Relaxed structures from a DFT study of the reaction O-Hf(C5H5)(NMe2)2* + MeOH → O-Hf(C5H5)(NMe2)(OMe)* + HNMe2 (co-reactant's ligand exchange; following O-H* + HfCp(NMe2)3 → O-Hf(C5H5)(NMe2)2* + HNMe2; the grafted Hf is bonded to one O of the surface) on α-cristobalite SiO2(101) with 4.9 single silanols per nm²

They can include metastable forms and reference structures, such as a clean host or a free molecule. Learned potentials proposed many of the starting structures, and made any amorphous part.

A slab (C10H36HfN2O65Si32), relaxed in r2SCAN+rVV10 with the first 40 atoms held:
146
Lattice="12.8567 0 0 -2.0524 12.6918 0 0 0 27.5" pbc="T T F"
H 7.08 2.814 6
H 3.353 5.987 6
H -0.375 9.16 6
H 8.755 12.333 6
H 1.73 0.184 6.474
H 10.859 3.357 6.474
H 7.132 6.53 6.474
H 3.405 9.703 6.474
O 5.86 1.102 7.332
O 2.133 4.275 7.332
O 11.262 7.448 7.332
O 7.535 10.621 7.332
Si 6.589 2.542 7.355
Si 2.862 5.715 7.355
Si -0.866 8.888 7.355
Si 8.264 12.061 7.355
Si 2.254 0.294 7.843
O 9.266 0.518 7.774
Si 11.383 3.467 7.843
O 5.539 3.691 7.774
Si 7.656 6.64 7.843
O 1.812 6.864 7.774
Si 3.929 9.813 7.843
O 10.942 10.037 7.774
O 0 2.816 7.898
O 9.129 5.989 7.898
O 5.402 9.162 7.898
O 1.675 12.335 7.898
Si 5.232 0.017 8.345
O 2.383 1.84 8.29
Si 1.505 3.19 8.345
O 11.512 5.013 8.29
Si 10.634 6.363 8.345
O 7.785 8.186 8.29
Si 6.907 9.536 8.345
O 4.058 11.358 8.29
O 7.806 2.577 8.414
O 4.078 5.75 8.414
O 0.351 8.923 8.414
O 9.48 12.096 8.414
Si 9.101 1.721 8.843
O 10.41 2.668 8.867
Si 5.379 4.892 8.855
O 6.681 5.849 8.864
Si 1.65 8.065 8.854
O 2.955 9.018 8.864
Si 10.776 11.239 8.853
O -0.774 12.19 8.865
O 5.226 0.625 9.85
O 1.55 3.837 9.817
O 10.678 6.992 9.831
O 6.974 10.166 9.822
O 8.837 1.157 10.329
O 5.211 4.325 10.361
O 1.459 7.493 10.355
O 10.55 10.681 10.352
O 0.18 2.124 11.246
O 9.278 5.269 11.226
O 5.529 8.458 11.201
Si 4.641 0.361 11.336
Si 0.932 3.559 11.275
Si 10.04 6.698 11.278
Si 6.307 9.879 11.253
O 1.803 11.64 11.33
O -0.121 4.731 11.627
O 9.006 7.884 11.643
O 5.277 11.074 11.576
Si 9.424 1.301 11.825
O 3.636 1.55 11.766
O 10.9 0.662 11.865
Si 5.718 4.507 11.891
Si 1.952 7.672 11.886
Si 11.072 10.841 11.876
O -0.317 10.196 12.017
O 7.196 3.895 12.108
O 3.437 7.065 12.092
Si 12.397 1.08 12.31
O 9.574 2.851 12.278
O 5.825 6.072 12.297
Si 4.98 7.444 12.343
O 2.051 9.217 12.328
O -1.67 12.394 12.325
O 5.851 0.362 12.416
O 2.119 3.611 12.364
Si 8.747 4.238 12.364
O 11.191 6.694 12.413
O 7.456 9.881 12.39
Si 1.201 10.597 12.42
Si 5.121 12.186 12.745
O 8.438 0.499 12.82
Si 3.405 2.74 12.841
Si -0.335 5.849 12.786
O 0.94 6.849 12.845
Si 8.779 9.031 12.764
O 10.045 10.035 12.841
O 4.698 3.722 12.86
O 12.44 1.732 13.799
O 8.964 4.924 13.831
O 5.146 8.179 13.799
H 12.109 2.63 13.906
O 1.307 11.219 13.888
H 4.895 10.46 14.109
H 9.863 4.889 14.182
O -0.632 5.134 14.206
H 6.041 8.171 14.167
O 8.446 8.335 14.201
O 4.983 11.419 14.171
O 3.023 2.252 14.321
H 8.77 7.436 14.328
H 2.781 5.474 14.492
H 0.148 4.766 14.72
H 3.372 1.506 14.933
H 10.708 11.898 14.909
H 1.365 0.188 14.98
H 1.836 3.396 15.08
H 2.871 8.773 15.087
H 5.759 0.359 15.373
O 1.445 4.199 15.482
C 2.478 5.188 15.504
C -1.392 12.3 15.592
H 5.394 2.021 15.859
Hf 1.221 11.322 15.858
H 3.351 4.82 16.049
H 2.083 6.063 16.017
C 2.595 9.258 16.012
C 5.264 0.964 16.133
N 3.844 0.624 16.223
H 0.166 0.325 16.261
H 4.247 10.727 16.314
N -0.726 11.237 16.333
H 10.419 10.019 16.353
H 0.655 8.294 16.535
C 3.327 10.283 16.661
C 1.432 9.004 16.779
C -1.687 10.428 17.043
H 5.783 0.803 17.089
H 3.287 2.478 17.081
C 3.207 1.402 17.283
H 2.147 1.155 17.361
H -1.203 9.593 17.548
C 2.621 10.655 17.83
H 10.63 11.019 17.796
C 1.453 9.867 17.904
H 3.677 1.214 18.259
H 2.917 11.421 18.531
H 0.699 9.93 18.672

A slab (C10H36HfN2O65Si32), relaxed in r2SCAN+rVV10 with the first 40 atoms held:
146
Lattice="12.8567 0 0 -2.0524 12.6918 0 0 0 27.5" pbc="T T F"
H 7.08 2.814 6
H 3.353 5.987 6
H -0.375 9.16 6
H 8.755 12.333 6
H 1.73 0.184 6.474
H 10.859 3.357 6.474
H 7.132 6.53 6.474
H 3.405 9.703 6.474
O 5.86 1.102 7.332
O 2.133 4.275 7.332
O 11.262 7.448 7.332
O 7.535 10.621 7.332
Si 6.589 2.542 7.355
Si 2.862 5.715 7.355
Si -0.866 8.888 7.355
Si 8.264 12.061 7.355
Si 2.254 0.294 7.843
O 9.266 0.518 7.774
Si 11.383 3.467 7.843
O 5.539 3.691 7.774
Si 7.656 6.64 7.843
O 1.812 6.864 7.774
Si 3.929 9.813 7.843
O 10.942 10.037 7.774
O 0 2.816 7.898
O 9.129 5.989 7.898
O 5.402 9.162 7.898
O 1.675 12.335 7.898
Si 5.232 0.017 8.345
O 2.383 1.84 8.29
Si 1.505 3.19 8.345
O 11.512 5.013 8.29
Si 10.634 6.363 8.345
O 7.785 8.186 8.29
Si 6.907 9.536 8.345
O 4.058 11.358 8.29
O 7.806 2.577 8.414
O 4.078 5.75 8.414
O 0.351 8.923 8.414
O 9.48 12.096 8.414
Si 9.108 1.72 8.85
O 10.408 2.677 8.865
Si 5.379 4.894 8.854
O 6.68 5.85 8.863
Si 1.649 8.064 8.853
O 2.953 9.019 8.864
Si 10.779 11.238 8.856
O -0.773 12.191 8.864
O 1.547 3.849 9.813
O 10.66 7.014 9.819
O 6.927 10.187 9.821
O 5.213 0.596 9.852
O 1.448 7.477 10.343
O 8.93 1.151 10.353
O 5.206 4.333 10.36
O 10.561 10.688 10.358
O 0.161 2.118 11.198
Si 0.883 3.568 11.248
O 9.193 5.356 11.224
O 5.45 8.539 11.225
Si 4.596 0.415 11.333
Si 9.994 6.764 11.259
Si 6.254 9.944 11.26
O 1.771 11.7 11.482
O 3.61 1.658 11.637
O -0.194 4.726 11.578
O 8.985 7.973 11.607
O 5.25 11.162 11.609
Si 9.441 1.381 11.873
Si 5.683 4.56 11.893
Si 1.925 7.664 11.88
Si 11.072 10.857 11.889
O 10.914 0.777 12.107
O 3.408 7.061 12.097
O -0.331 10.2 12.06
O 9.539 2.947 12.246
O 7.149 3.94 12.157
O 5.809 6.131 12.258
O 2.025 9.21 12.304
O -1.642 12.415 12.307
O 5.823 0.513 12.395
Si 12.466 1.121 12.358
O 2.032 3.634 12.381
Si 8.698 4.318 12.372
O 11.161 6.749 12.379
Si 4.937 7.487 12.353
O 7.409 9.945 12.39
Si 1.181 10.585 12.524
Si -0.393 5.854 12.725
Si 8.736 9.095 12.75
Si 5.075 12.313 12.731
O 8.408 0.594 12.839
Si 3.361 2.792 12.77
O 0.902 6.817 12.811
O 9.995 10.101 12.838
O 4.627 3.799 12.85
O -0.178 1.869 13.797
O 8.943 4.999 13.835
O 5.109 8.194 13.818
O 1.301 11.066 14.031
H 0.731 1.859 14.132
O -0.749 5.121 14.139
O 3.007 2.125 14.199
H -0.445 4.21 14.239
H 9.858 4.974 14.15
H 6.005 8.185 14.181
O 8.382 8.373 14.167
H 4.755 10.662 14.199
O 4.802 11.626 14.192
H 8.762 7.503 14.332
H 11.326 8.575 14.346
H 0.225 8.553 14.481
H 3.552 1.389 14.551
H 3.17 12.494 14.836
C -0.699 8.635 15.058
H 1.344 0.027 15.243
O 4.563 0.223 15.42
H 3.073 8.597 15.473
H -0.755 7.741 15.705
N -0.737 9.861 15.822
H 5.649 1.94 15.876
Hf 1.006 10.907 16.048
H 10.025 9.824 16.063
H 1.522 1.483 16.243
C 1.282 0.41 16.272
C 2.766 9.154 16.348
C 5.252 1.051 16.369
H 4.223 10.843 16.402
H 0.231 0.304 16.576
C 10.944 9.891 16.662
H 6.065 0.499 16.844
C 3.375 10.337 16.836
H 4.519 1.34 17.119
H 1.043 7.976 17.126
N 0.128 12.37 17.148
C 1.704 8.823 17.225
H 10.91 10.81 17.247
H 10.927 9.042 17.368
C 2.677 10.745 17.992
C 1.645 9.808 18.235
C 2.087 0.156 18.503
H 2.334 1.226 18.577
H 2.892 11.621 18.584
H 1.067 0.042 18.9
H 0.92 9.848 19.034
H 0.71 12.299 19.158

A slab (C10H36HfN2O65Si32), relaxed in r2SCAN+rVV10 with the first 40 atoms held:
146
Lattice="12.8567 0 0 -2.0524 12.6918 0 0 0 27.5" pbc="T T F"
H 7.08 2.814 6
H 3.353 5.987 6
H -0.375 9.16 6
H 8.755 12.333 6
H 1.73 0.184 6.474
H 10.859 3.357 6.474
H 7.132 6.53 6.474
H 3.405 9.703 6.474
O 5.86 1.102 7.332
O 2.133 4.275 7.332
O 11.262 7.448 7.332
O 7.535 10.621 7.332
Si 6.589 2.542 7.355
Si 2.862 5.715 7.355
Si -0.866 8.888 7.355
Si 8.264 12.061 7.355
Si 2.254 0.294 7.843
O 9.266 0.518 7.774
Si 11.383 3.467 7.843
O 5.539 3.691 7.774
Si 7.656 6.64 7.843
O 1.812 6.864 7.774
Si 3.929 9.813 7.843
O 10.942 10.037 7.774
O 0 2.816 7.898
O 9.129 5.989 7.898
O 5.402 9.162 7.898
O 1.675 12.335 7.898
Si 5.232 0.017 8.345
O 2.383 1.84 8.29
Si 1.505 3.19 8.345
O 11.512 5.013 8.29
Si 10.634 6.363 8.345
O 7.785 8.186 8.29
Si 6.907 9.536 8.345
O 4.058 11.358 8.29
O 7.806 2.577 8.414
O 4.078 5.75 8.414
O 0.351 8.923 8.414
O 9.48 12.096 8.414
Si 9.099 1.719 8.843
O 10.409 2.667 8.867
Si 5.381 4.892 8.856
O 6.681 5.849 8.864
Si 1.65 8.066 8.852
O 2.954 9.02 8.864
Si 10.777 11.237 8.853
O -0.776 12.192 8.865
O 5.225 0.635 9.847
O 1.519 3.804 9.838
O 10.677 7.018 9.816
O 6.991 10.178 9.815
O 8.823 1.144 10.321
O 10.568 10.656 10.346
O 5.22 4.334 10.368
O 1.469 7.488 10.351
O 9.319 5.287 11.225
O 5.527 8.485 11.182
Si 6.311 9.902 11.239
Si 4.639 0.394 11.335
Si 0.935 3.586 11.324
Si 10.042 6.735 11.264
O 1.762 11.696 11.333
O 0.184 2.159 11.405
O 5.281 11.102 11.54
O 8.98 7.9 11.62
O -0.088 4.789 11.671
O 10.892 0.631 11.825
Si 9.427 1.296 11.811
O 3.663 1.606 11.771
Si 5.748 4.539 11.889
Si 1.976 7.704 11.873
Si 11.08 10.833 11.872
O -0.308 10.194 12.047
O 7.225 3.931 12.107
O 3.453 7.085 12.091
O 9.583 2.849 12.23
O 5.851 6.107 12.278
Si 4.994 7.471 12.331
O 2.097 9.261 12.265
O -1.668 12.387 12.297
O 5.846 0.369 12.417
Si 12.354 1.051 12.373
O 2.146 3.659 12.392
Si 8.785 4.245 12.353
O 11.207 6.792 12.381
O 7.449 9.904 12.387
Si 1.214 10.614 12.411
Si 8.768 9.041 12.75
Si 5.123 12.195 12.725
O 8.433 0.513 12.818
Si 3.441 2.794 12.848
Si -0.332 5.944 12.784
O 10.045 10.029 12.835
O 4.736 3.765 12.879
O 0.949 6.931 12.855
O 9.027 4.917 13.822
O 5.178 8.214 13.782
O 12.163 1.576 13.879
O 1.364 11.198 13.895
H 9.942 4.892 14.139
H 6.077 8.197 14.139
H 4.926 10.435 14.055
O 4.981 11.397 14.135
O -0.683 5.304 14.23
O 8.426 8.331 14.179
H -0.111 2.205 14.345
O 3.072 2.278 14.335
H 8.759 7.435 14.303
H -0.056 4.627 14.566
H 1.493 0.148 14.933
H 3.484 1.535 14.923
H 10.861 11.821 14.936
H 1.724 3.011 15.047
H 3.003 8.751 15.147
H 5.916 0.374 15.27
O 0.817 3.343 15.268
C -1.245 12.284 15.586
H 5.569 2.041 15.756
Hf 1.389 11.328 15.857
C 5.445 0.986 16.037
C 2.748 9.27 16.06
H 0.29 0.331 16.213
N 4.027 0.645 16.168
H 4.42 10.729 16.289
N -0.546 11.293 16.394
H 10.597 10.087 16.538
H 0.814 8.336 16.649
C 0.61 3.447 16.676
C 3.503 10.305 16.665
H -0.323 3.989 16.825
C 1.598 9.05 16.856
H 5.988 0.826 16.979
H 0.522 2.46 17.136
H 3.523 2.484 17.08
H 1.424 4 17.15
C -1.489 10.535 17.18
C 3.44 1.404 17.268
H 2.386 1.15 17.388
H -0.996 9.733 17.725
C 2.824 10.717 17.835
H 10.849 11.177 17.907
C 1.65 9.944 17.954
H 3.95 1.2 18.221
H 3.141 11.5 18.508
H 0.913 10.038 18.737

A slab (C10H36HfN2O65Si32), relaxed in r2SCAN+rVV10 with the first 40 atoms held:
146
Lattice="12.8567 0 0 -2.0524 12.6918 0 0 0 27.5" pbc="T T F"
H 7.08 2.814 6
H 3.353 5.987 6
H -0.375 9.16 6
H 8.755 12.333 6
H 1.73 0.184 6.474
H 10.859 3.357 6.474
H 7.132 6.53 6.474
H 3.405 9.703 6.474
O 5.86 1.102 7.332
O 2.133 4.275 7.332
O 11.262 7.448 7.332
O 7.535 10.621 7.332
Si 6.589 2.542 7.355
Si 2.862 5.715 7.355
Si -0.866 8.888 7.355
Si 8.264 12.061 7.355
Si 2.254 0.294 7.843
O 9.266 0.518 7.774
Si 11.383 3.467 7.843
O 5.539 3.691 7.774
Si 7.656 6.64 7.843
O 1.812 6.864 7.774
Si 3.929 9.813 7.843
O 10.942 10.037 7.774
O 0 2.816 7.898
O 9.129 5.989 7.898
O 5.402 9.162 7.898
O 1.675 12.335 7.898
Si 5.232 0.017 8.345
O 2.383 1.84 8.29
Si 1.505 3.19 8.345
O 11.512 5.013 8.29
Si 10.634 6.363 8.345
O 7.785 8.186 8.29
Si 6.907 9.536 8.345
O 4.058 11.358 8.29
O 7.806 2.577 8.414
O 4.078 5.75 8.414
O 0.351 8.923 8.414
O 9.48 12.096 8.414
Si 9.099 1.719 8.843
O 10.409 2.667 8.867
Si 5.381 4.893 8.856
O 6.681 5.85 8.864
Si 1.65 8.066 8.851
O 2.954 9.019 8.864
Si 10.776 11.237 8.853
O -0.776 12.192 8.865
O 5.226 0.637 9.846
O 1.519 3.802 9.839
O 10.677 7.018 9.816
O 6.99 10.178 9.815
O 8.825 1.142 10.321
O 1.469 7.487 10.349
O 10.567 10.656 10.345
O 5.221 4.332 10.367
O 9.324 5.284 11.226
O 5.534 8.48 11.182
Si 6.313 9.899 11.24
Si 4.641 0.39 11.334
Si 0.937 3.582 11.326
Si 10.044 6.733 11.264
O 1.768 11.69 11.326
O 0.186 2.156 11.407
O 5.281 11.095 11.548
O 8.982 7.895 11.623
O -0.085 4.785 11.676
O 10.895 0.627 11.825
Si 9.43 1.293 11.811
O 3.661 1.597 11.774
Si 5.751 4.534 11.887
Si 1.979 7.701 11.871
Si 11.082 10.83 11.87
O -0.304 10.19 12.038
O 7.229 3.928 12.103
O 3.456 7.081 12.085
O 9.586 2.846 12.231
O 5.853 6.102 12.279
Si 4.997 7.466 12.329
O 2.1 9.258 12.264
O -1.664 12.383 12.297
O 5.848 0.367 12.417
Si 12.357 1.047 12.374
O 2.15 3.654 12.393
Si 8.789 4.242 12.353
O 11.211 6.792 12.379
O 7.454 9.902 12.387
Si 1.217 10.61 12.405
Si 5.125 12.193 12.728
O 8.437 0.51 12.818
Si 3.443 2.788 12.848
Si -0.329 5.944 12.784
Si 8.772 9.039 12.751
O 10.05 10.025 12.834
O 4.74 3.756 12.875
O 0.954 6.929 12.854
O 9.029 4.912 13.823
O 5.178 8.209 13.781
O 12.166 1.57 13.881
O 1.364 11.198 13.887
H 9.944 4.888 14.139
H 6.076 8.193 14.14
H 4.925 10.441 14.064
O 4.984 11.402 14.143
O -0.682 5.308 14.232
O 8.43 8.334 14.184
H -0.111 2.202 14.346
O 3.074 2.277 14.338
H 8.767 7.439 14.311
H -0.056 4.629 14.567
H 1.463 0.13 14.949
H 3.467 1.527 14.919
H 10.831 11.805 14.926
H 1.721 3.016 15.053
H 3.018 8.748 15.112
H 5.89 0.372 15.308
O 0.812 3.343 15.269
C -1.275 12.249 15.588
H 5.521 2.028 15.812
Hf 1.366 11.3 15.851
C 2.747 9.25 16.029
C 5.404 0.969 16.079
H 0.261 0.279 16.237
N 3.988 0.614 16.191
H 4.396 10.729 16.294
H 10.582 10.003 16.445
N -0.575 11.234 16.364
H 0.818 8.284 16.581
C 0.605 3.465 16.676
C 3.482 10.286 16.657
H -0.337 3.992 16.817
C 1.592 9.002 16.81
H 5.939 0.804 17.025
H 3.436 2.437 17.111
H 1.408 4.041 17.14
C -1.516 10.434 17.112
H 0.536 2.484 17.152
C 3.377 1.354 17.288
H 2.327 1.078 17.399
H -1.018 9.617 17.629
C 2.787 10.67 17.828
C 1.622 9.88 17.923
H 10.807 11.04 17.859
H 3.882 1.155 18.245
H 3.088 11.446 18.515
H 0.877 9.952 18.699

A slab (C9H32HfN2O64Si32), relaxed in r2SCAN+rVV10 with the first 40 atoms held:
140
Lattice="12.8567 0 0 -2.0524 12.6918 0 0 0 27.5" pbc="T T F"
H 7.08 2.814 6
H 3.353 5.987 6
H -0.375 9.16 6
H 8.755 12.333 6
H 1.73 0.184 6.474
H 10.859 3.357 6.474
H 7.132 6.53 6.474
H 3.405 9.703 6.474
O 5.86 1.102 7.332
O 2.133 4.275 7.332
O 11.262 7.448 7.332
O 7.535 10.621 7.332
Si 6.589 2.542 7.355
Si 2.862 5.715 7.355
Si -0.866 8.888 7.355
Si 8.264 12.061 7.355
Si 2.254 0.294 7.843
O 9.266 0.518 7.774
Si 11.383 3.467 7.843
O 5.539 3.691 7.774
Si 7.656 6.64 7.843
O 1.812 6.864 7.774
Si 3.929 9.813 7.843
O 10.942 10.037 7.774
O 0 2.816 7.898
O 9.129 5.989 7.898
O 5.402 9.162 7.898
O 1.675 12.335 7.898
Si 5.232 0.017 8.345
O 2.383 1.84 8.29
Si 1.505 3.19 8.345
O 11.512 5.013 8.29
Si 10.634 6.363 8.345
O 7.785 8.186 8.29
Si 6.907 9.536 8.345
O 4.058 11.358 8.29
O 7.806 2.577 8.414
O 4.078 5.75 8.414
O 0.351 8.923 8.414
O 9.48 12.096 8.414
Si 1.646 8.064 8.848
Si 10.78 11.24 8.85
Si 9.106 1.72 8.852
O 10.408 2.675 8.865
Si 5.374 4.892 8.865
O 6.681 5.842 8.865
O 2.954 9.014 8.867
O -0.773 12.194 8.863
O 5.227 0.649 9.841
O 1.542 3.88 9.793
O 10.645 6.989 9.833
O 6.996 10.127 9.835
O 1.395 7.49 10.337
O 8.922 1.146 10.35
O 5.169 4.354 10.382
O 10.59 10.685 10.354
O 0.143 2.133 11.14
Si 0.881 3.576 11.221
Si 4.632 0.348 11.314
O 9.203 5.339 11.284
Si 10.003 6.749 11.291
O 5.514 8.472 11.273
Si 6.327 9.874 11.273
O 1.815 11.612 11.251
O 5.322 11.109 11.523
O -0.175 4.736 11.59
O 9.011 7.968 11.654
O 3.599 1.506 11.771
Si 9.416 1.35 11.879
Si 5.637 4.516 11.93
Si 1.92 7.642 11.856
Si -1.758 10.89 11.876
O 3.397 7.015 11.981
O 10.909 0.774 12.094
O 7.117 3.908 12.128
O -0.298 10.242 12.09
Si 12.456 1.15 12.314
O 9.496 2.912 12.277
O 2.061 3.604 12.315
O 2.046 9.188 12.309
O -1.626 12.454 12.276
O 5.829 0.33 12.405
Si 8.658 4.288 12.397
O 5.731 6.065 12.392
O 11.182 6.742 12.399
Si 4.901 7.453 12.382
O 7.456 9.892 12.427
Si 1.252 10.596 12.384
Si -0.373 5.851 12.75
Si 5.118 12.167 12.724
O 8.404 0.523 12.83
Si 3.318 2.717 12.813
O 0.91 6.836 12.835
Si 8.817 9.098 12.805
O 10.052 10.139 12.848
O 4.621 3.676 12.879
O -0.177 1.929 13.735
O 1.488 11.277 13.824
O 8.814 4.934 13.881
O 4.993 8.132 13.854
H 4.995 9.098 13.925
H 0.755 2.003 14.008
O 4.979 11.26 14.059
H -0.491 4.165 14.2
O -0.68 5.112 14.166
H 9.714 5.091 14.192
O 2.779 2.199 14.252
O 8.738 8.444 14.283
H 8.159 7.686 14.397
H 5.129 1.135 14.737
H 3.005 1.418 14.805
H 2.213 8.306 14.936
H 4.518 11.626 14.865
H -0.954 12.13 15.012
H 6.813 1.245 15.219
C 5.801 1.031 15.59
Hf 1.909 11.37 15.738
C 1.993 8.855 15.84
H -0.22 9.093 15.753
H 0.699 0.913 15.897
C -0.823 12.649 15.965
N 3.672 12.376 16.169
N 2.645 0.165 16.256
H 5.547 1.805 16.324
C 0.712 9.272 16.271
H 4.009 9.159 16.714
C 2.942 9.315 16.778
H -1.319 12.061 16.751
H 5.687 12.45 16.8
C 4.689 12.235 17.202
H 2.399 1.983 17.301
C 2.806 0.975 17.454
C 0.869 9.98 17.492
H 4.699 11.226 17.606
H 3.861 1.071 17.716
C 2.248 10.008 17.803
H 6.565 0.245 18.029
H 0.076 10.421 18.076
H 2.28 0.534 18.313
H 2.69 10.481 18.666

A slab (C8H29HfNO65Si32), relaxed in r2SCAN+rVV10 with the first 40 atoms held:
136
Lattice="12.8567 0 0 -2.0524 12.6918 0 0 0 27.5" pbc="T T F"
H 7.08 2.814 6
H 3.353 5.987 6
H -0.375 9.16 6
H 8.755 12.333 6
H 1.73 0.184 6.474
H 10.859 3.357 6.474
H 7.132 6.53 6.474
H 3.405 9.703 6.474
O 5.86 1.102 7.332
O 2.133 4.275 7.332
O 11.262 7.448 7.332
O 7.535 10.621 7.332
Si 6.589 2.542 7.355
Si 2.862 5.715 7.355
Si -0.866 8.888 7.355
Si 8.264 12.061 7.355
Si 2.254 0.294 7.843
O 9.266 0.518 7.774
Si 11.383 3.467 7.843
O 5.539 3.691 7.774
Si 7.656 6.64 7.843
O 1.812 6.864 7.774
Si 3.929 9.813 7.843
O 10.942 10.037 7.774
O 0 2.816 7.898
O 9.129 5.989 7.898
O 5.402 9.162 7.898
O 1.675 12.335 7.898
Si 5.232 0.017 8.345
O 2.383 1.84 8.29
Si 1.505 3.19 8.345
O 11.512 5.013 8.29
Si 10.634 6.363 8.345
O 7.785 8.186 8.29
Si 6.907 9.536 8.345
O 4.058 11.358 8.29
O 7.806 2.577 8.414
O 4.078 5.75 8.414
O 0.351 8.923 8.414
O 9.48 12.096 8.414
Si 1.651 8.064 8.848
Si 9.109 1.719 8.86
O 10.405 2.68 8.864
Si 5.374 4.89 8.863
O 6.679 5.847 8.862
O 2.952 9.021 8.864
Si 10.783 11.238 8.855
O -0.776 12.195 8.862
O 5.215 0.667 9.823
O 1.496 3.885 9.786
O 10.637 6.998 9.83
O 6.946 10.192 9.815
O 1.461 7.472 10.339
O 8.96 1.151 10.374
O 5.178 4.343 10.372
O 10.615 10.658 10.357
O 0.036 2.26 11.239
Si 0.823 3.683 11.23
O 5.425 8.554 11.196
Si 6.231 9.959 11.229
Si 4.504 0.523 11.269
O 9.113 5.399 11.266
Si 9.939 6.795 11.263
O 1.643 11.808 11.291
O -0.22 4.892 11.52
O 5.21 11.18 11.521
O 3.555 1.77 11.589
O 8.944 8.036 11.565
Si 9.387 1.398 11.924
Si 5.577 4.564 11.93
Si 1.886 7.751 11.874
Si 11.044 10.928 11.898
O 7.057 3.976 12.219
O 3.358 7.171 12.198
O 2.003 9.329 12.169
O -1.717 12.502 12.212
O 10.865 0.873 12.283
O 9.415 2.969 12.281
O 1.994 3.79 12.314
O 5.723 6.148 12.271
O -0.356 10.332 12.252
O 5.716 0.491 12.366
Si 12.443 1.227 12.416
Si 8.605 4.357 12.407
O 11.075 6.813 12.417
Si 4.913 7.532 12.354
O 7.36 9.987 12.389
Si 1.21 10.717 12.415
Si -0.432 5.962 12.715
Si 8.705 9.144 12.723
Si 4.971 12.303 12.654
O 8.313 0.564 12.834
Si 3.217 2.821 12.823
O 0.813 6.995 12.824
O 9.954 10.162 12.832
O 4.529 3.818 12.892
O -0.019 1.886 13.845
O 5.196 8.291 13.788
O 8.873 5.035 13.87
O 1.624 11.285 13.858
H 0.967 1.968 14.001
H 4.852 10.493 13.99
O 4.601 11.432 14.038
O 2.739 2.111 14.135
O -0.736 5.19 14.118
H 6.116 8.244 14.091
O 8.354 8.396 14.133
H -0.325 4.325 14.243
H 9.793 5 14.167
H 8.708 7.508 14.259
H 6.555 2.316 14.394
H -0.531 11.707 15.004
H 2.892 0.971 15.151
C 6.094 2.16 15.372
H 3.55 8.779 15.363
Hf 2.704 11.847 15.409
O 5.604 0.851 15.474
H 5.272 2.875 15.471
H 0.773 0.317 15.946
C -0.462 12.283 15.925
N 2.89 0.283 15.978
C 3.277 9.493 16.126
H 6.84 2.344 16.151
H 1.078 9.235 16.295
C 1.981 9.726 16.626
H 5.235 10.449 16.625
C 4.17 10.375 16.792
H -0.57 11.607 16.776
H 2.165 1.92 17.097
C 2.953 1.164 17.156
H 3.917 1.668 17.185
C 2.066 10.76 17.589
C 3.422 11.153 17.703
H 2.82 0.591 18.075
H 1.243 11.16 18.159
H 3.809 11.929 18.347
